Relaxed structures from a DFT study of TiSi2 (Fddd); C54 structure, axes b < a < c, in tension along [110]

They can include metastable forms, forms that only their symmetry keeps from distorting, and reference structures, such as a clean host or a free molecule. Many lattices were held, and may come from another functional.

The crystal (TiSi2), relaxed in r2SCAN with its tensile strain held at 1% and its other strains free:
{"group": "C2/c", "cell": {"a": 4.791, "b": 8.509, "c": 4.766, "beta": 119.58}, "sites": [["Si", "8f", 0.1622, 0.375, 0.5751], ["Ti", "4e", 0, 0.1245, 0.75]]}

The crystal (TiSi2), relaxed in r2SCAN with its tensile strain held at 2.5% and its other strains free:
{"group": "C2/c", "cell": {"a": 4.807, "b": 8.502, "c": 4.773, "beta": 118.76}, "sites": [["Si", "8f", 0.1615, 0.375, 0.5748], ["Ti", "4e", 0, 0.1237, 0.75]]}

The crystal (TiSi2), relaxed in r2SCAN with its tensile strain held at 5% and its other strains free:
{"group": "C2/c", "cell": {"a": 4.837, "b": 8.49, "c": 4.79, "beta": 117.43}, "sites": [["Si", "8f", 0.1604, 0.3749, 0.5741], ["Ti", "4e", 0, 0.1226, 0.75]]}

The crystal (TiSi2), relaxed in r2SCAN with its tensile strain held at 7.5% and its other strains free:
{"group": "C2/c", "cell": {"a": 4.871, "b": 8.473, "c": 4.808, "beta": 116.16}, "sites": [["Si", "8f", 0.1592, 0.3749, 0.573], ["Ti", "4e", 0, 0.1213, 0.75]]}

The crystal (TiSi2), relaxed in r2SCAN with its tensile strain held at 10% and its other strains free:
{"group": "C2/c", "cell": {"a": 4.904, "b": 8.45, "c": 4.829, "beta": 114.9}, "sites": [["Si", "8f", 0.1579, 0.3749, 0.5716], ["Ti", "4e", 0, 0.1202, 0.75]]}

The crystal (TiSi2), relaxed in r2SCAN with its tensile strain held at 12.5% and its other strains free:
{"group": "C2/c", "cell": {"a": 4.938, "b": 8.424, "c": 4.852, "beta": 113.67}, "sites": [["Si", "8f", 0.1564, 0.3751, 0.5693], ["Ti", "4e", 0, 0.1191, 0.75]]}

The crystal (TiSi2), relaxed in r2SCAN with its tensile strain held at 17.5% and its other strains free:
{"group": "C2/c", "cell": {"a": 4.755, "b": 8.405, "c": 5.3, "beta": 112.65}, "sites": [["Si", "8f", 0.1173, 0.3728, 0.5015], ["Ti", "4e", 0, 0.1209, 0.75]]}

The crystal (TiSi2), relaxed in r2SCAN with its tensile strain held at 16.25% and its other strains free:
{"group": "C2/c", "cell": {"a": 4.877, "b": 8.455, "c": 4.96, "beta": 111.53}, "sites": [["Si", "8f", 0.1352, 0.3743, 0.5387], ["Ti", "4e", 0, 0.1164, 0.75]]}

The crystal (TiSi2), relaxed in r2SCAN with its tensile strain held at 15.62% and its other strains free:
{"group": "C2/c", "cell": {"a": 4.898, "b": 8.448, "c": 4.925, "beta": 111.83}, "sites": [["Si", "8f", 0.1402, 0.3748, 0.5465], ["Ti", "4e", 0, 0.1165, 0.75]]}

The crystal (TiSi2), relaxed in r2SCAN with its tensile strain held at 15.31% and its other strains free:
{"group": "C2/c", "cell": {"a": 4.922, "b": 8.43, "c": 4.907, "beta": 112.09}, "sites": [["Si", "8f", 0.1462, 0.3752, 0.5552], ["Ti", "4e", 0, 0.117, 0.75]]}

The crystal (TiSi2), relaxed in r2SCAN with its tensile strain held at 14.05% and its other strains free:
{"group": "C2/c", "cell": {"a": 4.94, "b": 8.422, "c": 4.878, "beta": 112.85}, "sites": [["Si", "8f", 0.1527, 0.3751, 0.5642], ["Ti", "4e", 0, 0.118, 0.75]]}

The crystal (TiSi2), relaxed in r2SCAN with its tensile strain held at 15% and its other strains free:
{"group": "C2/c", "cell": {"a": 4.925, "b": 8.431, "c": 4.899, "beta": 112.26}, "sites": [["Si", "8f", 0.1471, 0.3751, 0.5563], ["Ti", "4e", 0, 0.1172, 0.75]]}

The crystal (TiSi2), relaxed in r2SCAN with its tensile strain held at 14.63% and its other strains free:
{"group": "C2/c", "cell": {"a": 4.935, "b": 8.427, "c": 4.888, "beta": 112.5}, "sites": [["Si", "8f", 0.15, 0.3752, 0.5603], ["Ti", "4e", 0, 0.1176, 0.75]]}

The crystal (TiSi2), relaxed in PBEsol with its tensile strain held at 1% and its other strains free:
{"group": "C2/c", "cell": {"a": 4.773, "b": 8.495, "c": 4.738, "beta": 119.62}, "sites": [["Si", "8f", 0.1636, 0.375, 0.5776], ["Ti", "4e", 0, 0.1245, 0.75]]}

The crystal (TiSi2), relaxed in PBEsol with its tensile strain held at 2.5% and its other strains free:
{"group": "C2/c", "cell": {"a": 4.789, "b": 8.486, "c": 4.745, "beta": 118.8}, "sites": [["Si", "8f", 0.1633, 0.375, 0.5776], ["Ti", "4e", 0, 0.1238, 0.75]]}

The crystal (TiSi2), relaxed in PBEsol with its tensile strain held at 5% and its other strains free:
{"group": "C2/c", "cell": {"a": 4.817, "b": 8.475, "c": 4.757, "beta": 117.43}, "sites": [["Si", "8f", 0.1627, 0.3751, 0.5774], ["Ti", "4e", 0, 0.1227, 0.75]]}

The crystal (TiSi2), relaxed in PBEsol with its tensile strain held at 7.5% and its other strains free:
{"group": "C2/c", "cell": {"a": 4.854, "b": 8.454, "c": 4.774, "beta": 116.17}, "sites": [["Si", "8f", 0.1621, 0.3751, 0.577], ["Ti", "4e", 0, 0.1216, 0.75]]}

The crystal (TiSi2), relaxed in PBEsol with its tensile strain held at 10% and its other strains free:
{"group": "C2/c", "cell": {"a": 4.889, "b": 8.432, "c": 4.79, "beta": 114.89}, "sites": [["Si", "8f", 0.1618, 0.3752, 0.5766], ["Ti", "4e", 0, 0.1205, 0.75]]}

The crystal (TiSi2), relaxed in PBEsol with its tensile strain held at 12.5% and its other strains free:
{"group": "C2/c", "cell": {"a": 4.929, "b": 8.405, "c": 4.807, "beta": 113.68}, "sites": [["Si", "8f", 0.1615, 0.3753, 0.576], ["Ti", "4e", 0, 0.1196, 0.75]]}

The crystal (TiSi2), relaxed in PBEsol with its tensile strain held at 15% and its other strains free:
{"group": "C2/c", "cell": {"a": 4.967, "b": 8.385, "c": 4.826, "beta": 112.45}, "sites": [["Si", "8f", 0.1612, 0.3756, 0.5753], ["Ti", "4e", 0, 0.1184, 0.75]]}

The crystal (TiSi2), relaxed in PBEsol with its tensile strain held at 17.5% and its other strains free:
{"group": "C2/c", "cell": {"a": 5.0, "b": 8.364, "c": 4.855, "beta": 111.27}, "sites": [["Si", "8f", 0.1607, 0.3759, 0.5744], ["Ti", "4e", 0, 0.1172, 0.75]]}

The crystal (TiSi2), relaxed in PBEsol with its tensile strain held at 20% and its other strains free:
{"group": "C2/c", "cell": {"a": 5.022, "b": 8.337, "c": 4.89, "beta": 110.05}, "sites": [["Si", "8f", 0.1599, 0.3766, 0.5729], ["Ti", "4e", 0, 0.1162, 0.75]]}

The crystal (TiSi2), relaxed in PBEsol with its tensile strain held at 22.5% and its other strains free:
{"group": "C2/c", "cell": {"a": 5.035, "b": 8.31, "c": 4.932, "beta": 108.83}, "sites": [["Si", "8f", 0.158, 0.3773, 0.5702], ["Ti", "4e", 0, 0.1153, 0.75]]}

The crystal (TiSi2), relaxed in PBEsol with its tensile strain held at 25% and its other strains free:
{"group": "C2/c", "cell": {"a": 5.043, "b": 8.29, "c": 4.978, "beta": 107.6}, "sites": [["Si", "8f", 0.1545, 0.3776, 0.5657], ["Ti", "4e", 0, 0.1142, 0.75]]}

The crystal (TiSi2), relaxed in PBEsol with its tensile strain held at 21.25% and its other strains free:
{"group": "C2/c", "cell": {"a": 4.748, "b": 8.377, "c": 5.22, "beta": 109.85}, "sites": [["Si", "8f", 0.1113, 0.3704, 0.5068], ["Ti", "4e", 0, 0.1153, 0.75]]}

The crystal (TiSi2), relaxed in PBEsol with its tensile strain held at 19.69% and its other strains free:
{"group": "C2/c", "cell": {"a": 4.992, "b": 8.352, "c": 4.898, "beta": 110.07}, "sites": [["Si", "8f", 0.1549, 0.3763, 0.5666], ["Ti", "4e", 0, 0.116, 0.75]]}

The crystal (TiSi2), relaxed in PBEsol with its tensile strain held at 19.38% and its other strains free:
{"group": "C2/c", "cell": {"a": 4.98, "b": 8.359, "c": 4.896, "beta": 110.18}, "sites": [["Si", "8f", 0.1531, 0.3762, 0.5645], ["Ti", "4e", 0, 0.1158, 0.75]]}

The crystal (TiSi2), relaxed in PBEsol with its tensile strain held at 18.75% and its other strains free:
{"group": "C2/c", "cell": {"a": 4.982, "b": 8.362, "c": 4.884, "beta": 110.52}, "sites": [["Si", "8f", 0.1551, 0.3763, 0.5673], ["Ti", "4e", 0, 0.1162, 0.75]]}

The crystal (TiSi2), relaxed in RPBE with its tensile strain held at 1% and its other strains free:
{"group": "C2/c", "cell": {"a": 4.842, "b": 8.596, "c": 4.814, "beta": 119.59}, "sites": [["Si", "8f", 0.1624, 0.375, 0.5752], ["Ti", "4e", 0, 0.1245, 0.75]]}

The crystal (TiSi2), relaxed in RPBE with its tensile strain held at 2.5% and its other strains free:
{"group": "C2/c", "cell": {"a": 4.858, "b": 8.588, "c": 4.822, "beta": 118.76}, "sites": [["Si", "8f", 0.1618, 0.375, 0.575], ["Ti", "4e", 0, 0.1237, 0.75]]}

The crystal (TiSi2), relaxed in RPBE with its tensile strain held at 5% and its other strains free:
{"group": "C2/c", "cell": {"a": 4.888, "b": 8.572, "c": 4.837, "beta": 117.42}, "sites": [["Si", "8f", 0.1608, 0.375, 0.5744], ["Ti", "4e", 0, 0.1225, 0.75]]}

The crystal (TiSi2), relaxed in RPBE with its tensile strain held at 7.5% and its other strains free:
{"group": "C2/c", "cell": {"a": 4.922, "b": 8.556, "c": 4.855, "beta": 116.14}, "sites": [["Si", "8f", 0.1597, 0.375, 0.5734], ["Ti", "4e", 0, 0.1214, 0.75]]}

The crystal (TiSi2), relaxed in RPBE with its tensile strain held at 10% and its other strains free:
{"group": "C2/c", "cell": {"a": 4.957, "b": 8.535, "c": 4.874, "beta": 114.88}, "sites": [["Si", "8f", 0.1588, 0.3751, 0.5723], ["Ti", "4e", 0, 0.1203, 0.75]]}

The crystal (TiSi2), relaxed in RPBE with its tensile strain held at 12.5% and its other strains free:
{"group": "C2/c", "cell": {"a": 4.992, "b": 8.507, "c": 4.894, "beta": 113.64}, "sites": [["Si", "8f", 0.1577, 0.3752, 0.5706], ["Ti", "4e", 0, 0.1192, 0.75]]}

The crystal (TiSi2), relaxed in RPBE with its tensile strain held at 17.5% and its other strains free:
{"group": "C2/c", "cell": {"a": 4.933, "b": 8.524, "c": 5.022, "beta": 110.82}, "sites": [["Si", "8f", 0.1351, 0.3745, 0.5389], ["Ti", "4e", 0, 0.1158, 0.75]]}

The crystal (TiSi2), relaxed in RPBE with its tensile strain held at 16.88% and its other strains free:
{"group": "C2/c", "cell": {"a": 4.965, "b": 8.511, "c": 4.982, "beta": 111.17}, "sites": [["Si", "8f", 0.1413, 0.3752, 0.5482], ["Ti", "4e", 0, 0.1161, 0.75]]}

The crystal (TiSi2), relaxed in RPBE with its tensile strain held at 16.25% and its other strains free:
{"group": "C2/c", "cell": {"a": 4.987, "b": 8.499, "c": 4.96, "beta": 111.58}, "sites": [["Si", "8f", 0.1469, 0.3755, 0.5557], ["Ti", "4e", 0, 0.1167, 0.75]]}

The crystal (TiSi2), relaxed in RPBE with its tensile strain held at 15.75% and its other strains free:
{"group": "C2/c", "cell": {"a": 4.995, "b": 8.497, "c": 4.947, "beta": 111.89}, "sites": [["Si", "8f", 0.1501, 0.3755, 0.5601], ["Ti", "4e", 0, 0.1172, 0.75]]}

The crystal (TiSi2), relaxed in RPBE with its tensile strain held at 15% and its other strains free:
{"group": "C2/c", "cell": {"a": 5.002, "b": 8.496, "c": 4.931, "beta": 112.32}, "sites": [["Si", "8f", 0.1531, 0.3756, 0.5646], ["Ti", "4e", 0, 0.1176, 0.75]]}
